Relaxed structures: I4/mmm Pt2Si(112) on P4/mmm FePt(001)

2 cells of Pt2Si(112) on 6 of FePt(001), with [1-10] along [100]; the film is strained by +0.4% and −2.1% in the plane and +0.8% along its normal. The learned potential PET-MAD placed the film on the substrate, for up to three pairs of terminations. DFT then relaxed up to 6 Å on each side of the interface, with the rest of the substrate held and the rest of the film rigid, and the same atoms of each slab alone.

The interface (24 Fe, 48 Pt and 12 Si atoms), relaxed in r2SCAN+rVV10:
84
Lattice="5.4544 0 0 0 8.1816 0 0 0 38.4" pbc="T T F"
Pt 1.364 1.364 6.576
Pt 4.091 1.364 6.576
Pt 1.364 4.091 6.576
Pt 4.091 4.091 6.576
Pt 1.364 6.818 6.576
Pt 4.091 6.818 6.576
Fe 0 0 8.431
Fe 2.727 0 8.431
Fe 0 2.727 8.431
Fe 2.727 2.727 8.431
Fe 0 5.454 8.431
Fe 2.727 5.454 8.431
Pt 1.364 1.364 10.286
Pt 4.091 1.364 10.286
Pt 1.364 4.091 10.286
Pt 4.091 4.091 10.286
Pt 1.364 6.818 10.286
Pt 4.091 6.818 10.286
Fe 0 0 12.14
Fe 2.727 0 12.14
Fe 0 2.727 12.14
Fe 2.727 2.727 12.14
Fe 0 5.454 12.14
Fe 2.727 5.454 12.14
Pt 1.364 1.364 13.995
Pt 4.091 1.364 13.995
Pt 1.364 4.091 13.995
Pt 4.091 4.091 13.995
Pt 1.364 6.818 13.995
Pt 4.091 6.818 13.995
Fe 0.002 2.748 15.827
Fe 2.725 2.761 15.842
Fe 0.001 5.457 15.833
Fe 2.725 8.145 15.845
Fe 0.002 8.156 15.831
Fe 2.726 5.458 15.855
Pt 1.357 1.364 17.647
Pt 4.093 1.364 17.638
Pt 1.351 4.109 17.721
Pt 4.104 4.106 17.707
Pt 1.352 6.798 17.731
Pt 4.104 6.801 17.718
Fe 2.727 0.037 19.429
Fe 2.728 2.695 19.426
Fe 5.449 0.081 19.478
Fe 5.448 2.657 19.482
Fe 2.758 5.442 19.543
Fe 5.426 5.444 19.783
Si 2.719 1.343 21.528
Pt 1.344 3.49 21.526
Pt 4.093 3.501 21.524
Pt 1.341 7.369 21.498
Pt 4.094 7.361 21.496
Si 2.709 5.432 21.826
Pt 1.357 1.387 23.547
Pt 4.076 1.387 23.544
Si 5.443 7.562 23.549
Si 5.443 3.41 23.587
Pt 1.324 5.492 23.724
Pt 4.103 5.492 23.722
Si 2.716 1.448 25.596
Pt 1.353 3.468 25.649
Pt 4.078 3.468 25.649
Pt 1.351 7.604 25.637
Pt 4.08 7.604 25.637
Si 2.716 5.535 25.682
Pt 1.352 1.491 27.664
Pt 4.079 1.492 27.665
Si 5.443 3.536 27.672
Pt 1.352 5.582 27.664
Pt 4.079 5.583 27.665
Si 5.443 7.627 27.672
Si 2.717 1.555 29.728
Pt 1.356 3.606 29.678
Pt 4.074 3.605 29.678
Si 2.717 5.646 29.728
Pt 1.356 7.697 29.678
Pt 4.074 7.696 29.678
Pt 4.107 1.593 31.65
Pt 4.107 5.684 31.65
Pt 1.337 1.595 31.653
Pt 1.337 5.686 31.653
Si 5.447 3.64 31.761
Si 5.447 7.731 31.761

The strained slab of I4/mmm Pt2Si(112) alone (24 Pt and 12 Si atoms), relaxed in r2SCAN+rVV10:
36
Lattice="5.4544 0 0 0 8.1816 0 0 0 24" pbc="T T F"
Si 2.732 1.438 6.897
Si 2.732 5.529 6.897
Pt 1.406 3.483 7.034
Pt 4.058 3.483 7.034
Pt 1.406 7.574 7.034
Pt 4.058 7.574 7.034
Pt 1.362 1.446 8.984
Pt 4.101 1.446 8.984
Si 0.004 3.492 8.96
Pt 1.362 5.537 8.984
Pt 4.101 5.537 8.984
Si 0.004 7.582 8.96
Si 2.732 1.463 10.977
Pt 1.369 3.508 10.998
Pt 4.094 3.508 10.998
Si 2.732 5.553 10.977
Pt 1.369 7.598 10.998
Pt 4.094 7.599 10.998
Pt 1.368 1.483 13.013
Pt 4.094 1.484 13.014
Si 0.004 3.528 13.021
Pt 1.368 5.574 13.013
Pt 4.094 5.575 13.014
Si 0.004 7.619 13.021
Pt 1.371 3.598 15.027
Pt 4.09 3.597 15.027
Pt 1.371 7.689 15.027
Pt 4.09 7.688 15.027
Si 2.733 1.547 15.077
Si 2.733 5.637 15.077
Pt 1.353 1.587 17.002
Pt 4.122 1.585 16.999
Pt 1.353 5.678 17.002
Pt 4.122 5.676 16.999
Si 0.009 3.632 17.11
Si 0.009 7.723 17.11
